Relaxed structures from a DFT study of a free-standing (111) film of 8 cation layers cut from polar orthorhombic (Pca21) Hf0.5Zr0.5O2; polar axis c, Hf and Zr in alternate planes, with 4 × (O replaced by 2 F) on each face per 45 Å² cell

They can include metastable forms, forms that only their symmetry keeps from distorting, and reference structures, such as a clean host or a free molecule. Many lattices were held, and may come from another functional. Learned potentials proposed many of the starting structures, and made any amorphous part.

A film (16 F, 16 Hf, 56 O and 16 Zr atoms), relaxed in r2SCAN+rVV10:
104
Lattice="7.1419 0 0 3.5415 6.3552 0 0 0 39.7" pbc="T T F"
F 3.413 4.688 6.976
F 5.82 1.625 7.694
F 8.357 3.34 8.18
F 5.735 4.525 8.306
F 8.824 5.717 8.721
F 0.735 0.271 8.828
Zr 3.551 4.565 8.831
O 3.665 2.563 8.866
Hf 5.237 1.421 9.502
Zr 1.835 1.842 9.614
Hf 7.248 4.53 9.7
O 6.823 2.576 10.025
O 3.406 0.265 10.085
O 9.17 3.809 10.412
F 4.956 4.686 10.546
F 6.266 0.109 10.872
O 4.522 2.154 11.467
O 1.577 1.426 11.574
O 7.188 4.632 11.8
Zr 3.503 0.49 12.357
Zr 5.345 3.685 12.54
Hf 8.838 3.404 12.588
O 3.355 4.56 12.688
Hf 7.208 0.274 12.778
O 6.958 2.322 13.178
O 5.465 5.785 13.287
O 5.186 0.193 13.374
O 2.87 2.069 13.671
O 8.196 4.114 14.423
O 5.135 3.482 14.552
O 7.246 0.283 14.855
Zr 7.04 2.511 15.388
O 3.374 0.172 15.526
Zr 8.909 5.733 15.479
Hf 3.578 2.281 15.643
Hf 5.24 5.393 15.564
O 3.363 4.322 16.141
O 5.433 1.454 16.215
O 1.61 2.172 16.321
O 6.472 4.097 16.632
O 4.656 6.088 17.403
O 8.687 5.517 17.513
O 3.641 2.265 17.805
Zr 3.449 4.507 18.342
Zr 1.788 1.383 18.44
O 6.934 2.172 18.426
Hf 5.241 1.057 18.521
Hf 7.137 4.297 18.618
O 6.918 6.323 19.129
O 8.979 3.464 19.173
O 5.167 4.144 19.268
O 10.044 6.11 19.582
O 4.688 1.729 20.374
O 1.557 1.185 20.477
O 7.187 4.256 20.778
Zr 3.461 0.158 21.319
Zr 5.33 3.391 21.407
O 3.347 4.175 21.358
Hf 8.799 3.066 21.482
Hf 3.54 6.299 21.566
O 6.928 1.967 22.106
O 5.378 5.482 22.119
O 8.725 6.127 22.227
O 2.939 1.773 22.54
O 5.096 3.229 23.446
O 8.291 3.71 23.352
O 3.586 6.229 23.753
Zr 7.023 2.151 24.263
O 6.906 6.173 24.275
Zr 8.869 5.401 24.383
Hf 3.535 1.959 24.535
Hf 5.209 5.085 24.465
O 5.383 1.17 25.058
O 3.331 3.972 25.139
O 1.586 1.667 25.167
O 6.551 3.774 25.467
O 8.611 5.37 26.422
O 4.818 5.637 26.401
O 3.588 1.819 26.721
O 6.917 1.778 27.254
Zr 3.456 4.154 27.286
Zr 1.723 1.085 27.38
Hf 5.208 0.782 27.463
Hf 7.069 4.009 27.453
O 8.873 3.182 27.642
O 5.167 3.42 28.117
O 6.86 6.038 28.187
O 10.11 5.773 28.452
O 1.536 1.156 29.52
O 7.259 3.927 29.593
O 5.002 1.107 29.654
F 3.217 3.315 29.737
F 4.951 5.159 29.945
Zr 6.891 6.125 30.259
Hf 6.947 0.179 30.37
Zr 5.387 3.116 30.354
Hf 8.671 2.954 30.905
F 8.868 5.248 30.892
O 6.888 2.006 31.203
F 2.827 1.259 31.556
F 6.513 4.82 31.735
F 4.38 3.209 31.958
F 3.909 5.908 32.066
F 8.79 3.349 32.724

A film (16 F, 16 Hf, 56 O and 16 Zr atoms), relaxed in r2SCAN+rVV10:
104
Lattice="7.1419 0 0 3.5415 6.3552 0 0 0 39.6" pbc="T T F"
F 3.381 4.685 6.978
F 5.792 1.621 7.699
F 8.324 3.335 8.185
F 5.705 4.522 8.306
F 8.792 5.713 8.722
F 0.705 0.267 8.833
Zr 3.521 4.561 8.833
O 3.635 2.559 8.869
Hf 5.207 1.417 9.506
Zr 1.805 1.839 9.617
Hf 7.217 4.526 9.702
O 6.792 2.572 10.03
O 3.377 0.261 10.088
O 9.14 3.805 10.415
F 4.928 4.681 10.547
F 6.238 0.104 10.874
O 4.492 2.15 11.471
O 1.548 1.421 11.577
O 7.159 4.628 11.803
Zr 3.474 0.486 12.361
Zr 5.318 3.68 12.542
Hf 8.81 3.399 12.591
O 3.328 4.556 12.691
Hf 7.18 0.269 12.781
O 6.93 2.318 13.181
O 5.437 5.78 13.291
O 5.159 0.189 13.377
O 2.841 2.064 13.675
O 8.168 4.111 14.425
O 5.108 3.476 14.555
O 7.22 0.28 14.858
Zr 7.013 2.508 15.391
O 3.348 0.168 15.53
Zr 8.883 5.729 15.482
Hf 3.554 2.278 15.647
Hf 5.214 5.389 15.566
O 3.338 4.319 16.144
O 5.408 1.449 16.219
O 1.585 2.171 16.325
O 6.444 4.092 16.636
O 4.632 6.086 17.405
O 8.662 5.51 17.516
O 3.617 2.262 17.808
Zr 3.425 4.505 18.348
Zr 1.766 1.383 18.439
O 6.912 2.169 18.428
Hf 5.221 1.052 18.524
Hf 7.112 4.291 18.622
O 6.894 6.32 19.127
O 8.957 3.462 19.185
O 5.141 4.141 19.277
O 10.021 6.105 19.587
O 4.671 1.723 20.375
O 1.536 1.181 20.479
O 7.159 4.258 20.78
Zr 3.436 0.152 21.308
Zr 5.312 3.38 21.424
O 3.32 4.175 21.406
Hf 8.76 3.059 21.492
Hf 3.525 6.323 21.578
O 6.907 1.972 22.122
O 5.358 5.481 22.132
O 8.7 6.111 22.216
O 2.933 1.777 22.523
O 8.223 3.696 23.366
O 5.13 3.208 23.472
O 3.565 6.287 23.743
Zr 8.878 5.378 24.321
O 6.897 6.186 24.288
Zr 6.998 2.198 24.406
Hf 5.183 5.115 24.447
Hf 3.547 1.982 24.491
O 3.321 3.984 25.017
O 5.33 1.107 25.08
O 1.637 1.736 25.175
O 6.483 3.871 25.526
O 4.571 5.731 26.3
O 8.768 5.188 26.392
O 3.636 2.078 26.719
O 6.882 1.881 27.023
Hf 5.185 0.723 27.243
Zr 3.404 4.202 27.217
Zr 1.767 1.084 27.317
Hf 7.06 4.034 27.544
O 6.841 6.064 27.605
O 8.855 3.148 28.063
O 5.153 3.79 28.271
O 10.116 6 28.38
F 4.481 1.306 29.18
O 1.796 0.869 29.452
F 6.724 1.989 29.734
O 7.335 4.409 29.762
O 3.126 4.103 30.064
Hf 3.604 6.199 30.283
Hf 8.631 2.915 30.441
Zr 4.988 3.228 30.373
Zr 6.864 6.193 30.755
O 5.142 5.141 30.987
F 5.425 0.03 31.172
F 3.389 1.982 31.233
F 0.854 1.233 31.662
F 5.831 2.765 32.012
F 8.508 3.794 32.115
F 6.871 6.131 32.622

A film (16 F, 16 Hf, 56 O and 16 Zr atoms), relaxed in r2SCAN+rVV10:
104
Lattice="7.1419 0 0 3.5415 6.3552 0 0 0 41" pbc="T T F"
F 3.408 4.689 6.986
F 5.82 1.624 7.697
F 8.35 3.336 8.186
F 5.729 4.522 8.315
F 8.818 5.715 8.721
F 0.729 0.269 8.836
Zr 3.546 4.563 8.841
O 3.661 2.56 8.868
Hf 5.234 1.419 9.504
Zr 1.832 1.839 9.617
Hf 7.245 4.528 9.703
O 6.817 2.575 10.031
O 3.402 0.263 10.087
O 9.167 3.807 10.415
F 4.949 4.687 10.553
F 6.26 0.105 10.874
O 4.515 2.153 11.469
O 1.572 1.422 11.576
O 7.185 4.631 11.802
Zr 3.498 0.487 12.358
Zr 5.342 3.682 12.541
Hf 8.834 3.401 12.591
O 3.35 4.559 12.692
Hf 7.204 0.272 12.779
O 6.954 2.32 13.178
O 5.461 5.782 13.289
O 5.181 0.193 13.376
O 2.864 2.065 13.673
O 8.189 4.113 14.423
O 5.13 3.478 14.552
O 7.243 0.283 14.855
Zr 7.035 2.51 15.388
O 3.369 0.171 15.528
Zr 8.905 5.732 15.479
Hf 3.575 2.28 15.643
Hf 5.235 5.391 15.563
O 3.358 4.322 16.138
O 5.429 1.451 16.216
O 1.606 2.174 16.322
O 6.463 4.094 16.634
O 4.648 6.09 17.401
O 8.682 5.513 17.512
O 3.638 2.267 17.802
Zr 3.444 4.506 18.339
Zr 1.786 1.384 18.435
O 6.93 2.172 18.429
Hf 5.237 1.056 18.522
Hf 7.133 4.295 18.619
O 6.913 6.325 19.121
O 8.979 3.462 19.178
O 5.16 4.15 19.272
O 10.032 6.105 19.583
O 4.673 1.736 20.37
O 1.552 1.178 20.472
O 7.185 4.263 20.771
Zr 3.453 0.161 21.309
Zr 5.332 3.39 21.414
O 3.337 4.178 21.392
Hf 8.787 3.062 21.483
Hf 3.548 6.306 21.565
O 6.923 1.971 22.093
O 5.384 5.474 22.124
O 8.718 6.142 22.224
O 2.914 1.764 22.543
O 8.224 3.729 23.339
O 5.115 3.2 23.453
O 3.599 6.267 23.728
Zr 7.009 2.164 24.285
Zr 8.896 5.392 24.335
O 6.902 6.173 24.325
Hf 3.544 1.952 24.535
Hf 5.2 5.087 24.476
O 5.392 1.117 25.089
O 3.33 3.978 25.051
O 1.583 1.759 25.18
O 6.454 3.766 25.55
O 4.641 5.748 26.327
O 8.658 5.209 26.373
O 3.615 1.913 26.686
Zr 3.394 4.158 27.221
O 6.859 1.813 27.338
Hf 5.174 0.683 27.351
Zr 1.721 1.076 27.402
Hf 7.094 3.992 27.516
O 1.774 3.146 27.865
O 6.919 5.976 28.1
O 5.112 3.848 28.257
O 9.988 5.769 28.51
O 4.55 1.488 29.164
O 1.475 0.707 29.424
F 7.158 3.59 29.626
Zr 5.247 3.026 30.235
Zr 3.294 0.462 30.415
O 3.392 3.934 30.38
Hf 3.516 5.981 30.409
F 8.504 5.68 30.709
F 6.489 1.46 30.988
F 5.54 5.132 31.001
O 4.07 1.926 31.599
F 1.807 1.224 31.848
Hf 2.529 3.24 32.211
F 7.773 3.588 32.259
F 3.175 5.273 32.395
F 3.046 3.094 34.014
